Relaxed structures: LaSi2 on InAlP2(001)

The contact is strained to fit the semiconductor's face, in one or more orientations, and the learned potential PET-MAD chose the terminations. DFT then relaxed each cell, with the semiconductor's middle held.

A periodic cell with two interfaces (Al20In20La21P47Si31), relaxed in r2SCAN:
139
Lattice="4.0118 8.0236 0 -8.0236 4.0118 0 -0.4498 -1.5771 40.6392" pbc="T T T"
P -6.018 4.012 0
P -2.006 4.012 0
P 2.006 4.012 0
P -2.006 8.024 0
P 2.006 8.024 0
In -2.006 2.006 1.552
In -6.018 6.018 1.552
In -2.006 6.018 1.552
In 2.006 6.018 1.552
In -2.006 10.03 1.552
P -4.012 2.006 3.104
P 0 2.006 3.104
P -4.012 6.018 3.104
P 0 6.018 3.104
P -4.012 10.03 3.104
Al 0 0 4.398
Al -4.012 4.012 4.398
Al 0 4.012 4.398
Al -4.012 8.024 4.398
Al 0 8.024 4.398
P -6.014 4.024 5.679
P -2 4.036 5.702
P 2.01 4.012 5.712
P -2.015 7.985 5.712
P 2.003 7.996 5.69
In -1.974 2 7.193
In -2.076 10.03 7.194
In -5.956 6.008 7.259
In -2.008 5.999 7.327
In 2.003 6.013 7.282
P 0.024 1.867 8.746
P -4.034 2.034 8.66
P -4.014 10.106 8.826
P -4.007 6.028 8.907
P 0.019 5.981 8.871
Al 0.124 3.808 9.998
Al 0.009 8.162 10.015
Al -4.205 3.904 10.069
Al -3.972 8.152 10.121
Al -0.003 0.008 10.265
P -2.025 3.909 11.272
P 2.049 3.99 11.453
P -1.95 8.056 11.47
P 1.903 8.19 11.525
P -5.998 3.93 11.636
La -0.03 6.016 12.227
La -3.923 5.945 12.658
La -4.426 1.803 13.528
P -1.818 3.984 13.457
La 3.595 7.436 13.864
La 1.231 3.451 14.235
Si -3.515 8.471 14.978
Si -1.554 2.309 15.057
Si -5.396 4.428 15.102
Si 0.71 6.447 15.151
Si -1.437 7.449 16.011
Si 0.635 1.261 16.17
Si -3.466 3.434 16.188
Si 2.632 5.41 16.184
La -4.396 6.42 17.225
La -2.425 10.388 17.245
La -0.481 4.458 17.268
La 1.549 8.383 17.3
Si -1.429 7.413 18.378
Si 0.585 1.355 18.512
Si -3.452 3.351 18.5
Si 2.582 5.418 18.52
Si -0.437 -0.63 19.529
Si 1.549 3.398 19.494
Si -2.44 5.406 19.463
Si -0.448 9.37 19.5
La -3.442 8.386 20.621
La -1.426 2.365 20.666
La -5.454 4.382 20.673
La 0.569 6.378 20.665
Si -4.44 1.373 21.829
Si 1.571 3.354 21.842
Si -2.436 5.376 21.807
Si -0.408 -0.623 21.863
Si -6.447 2.331 22.805
Si -0.439 4.369 22.849
Si -4.421 6.396 22.823
Si -2.436 0.366 22.86
La -3.478 3.397 23.983
La 2.597 5.365 24.017
La -1.386 7.348 23.973
La 0.596 1.378 24.055
Si -6.465 2.348 25.126
Si -2.452 0.364 25.2
Si -0.439 4.4 25.188
Si -4.438 6.382 25.164
Si -1.545 2.427 26.121
Si 0.628 6.364 26.105
Si -3.303 8.305 26.138
La -0.346 -0.638 27.507
La -4.577 1.475 27.479
La 1.666 3.489 27.592
La -2.614 5.264 27.598
P -5.682 4.521 28.107
P -0.001 6.583 28.242
P -1.003 2.269 28.293
P -3.518 8.515 28.343
P -2.763 2.634 29.533
P 1.736 6.3 29.534
In -6.297 5.157 30.542
In -2.527 7.572 30.688
In -2.459 0.434 31.011
In 1.568 4.074 30.958
In -2.449 4.71 31.052
P -0.265 0.483 32.225
P -4.357 8.419 32.345
P -0.599 8.422 32.287
P -4.574 4.489 32.387
P -0.414 4.442 32.492
Al -4.541 2.434 33.598
Al -4.373 10.483 33.553
Al -0.465 2.398 33.672
Al -4.461 6.463 33.707
Al -0.408 6.478 33.694
P -2.509 2.415 34.915
P 1.638 6.466 34.914
P -6.475 2.437 34.964
P -6.482 6.45 34.978
P -2.434 6.445 34.975
In -2.456 0.429 36.499
In -6.467 4.441 36.499
In -2.456 4.441 36.499
In 1.556 4.441 36.499
In -2.456 8.452 36.499
P -0.45 0.429 38.051
P -4.462 4.441 38.051
P -0.45 4.441 38.051
P -4.462 8.452 38.051
P -0.45 8.452 38.051
Al -4.462 2.435 39.345
Al -0.45 2.435 39.345
Al -4.462 6.446 39.345
Al -0.45 6.446 39.345
Al -4.462 10.458 39.345
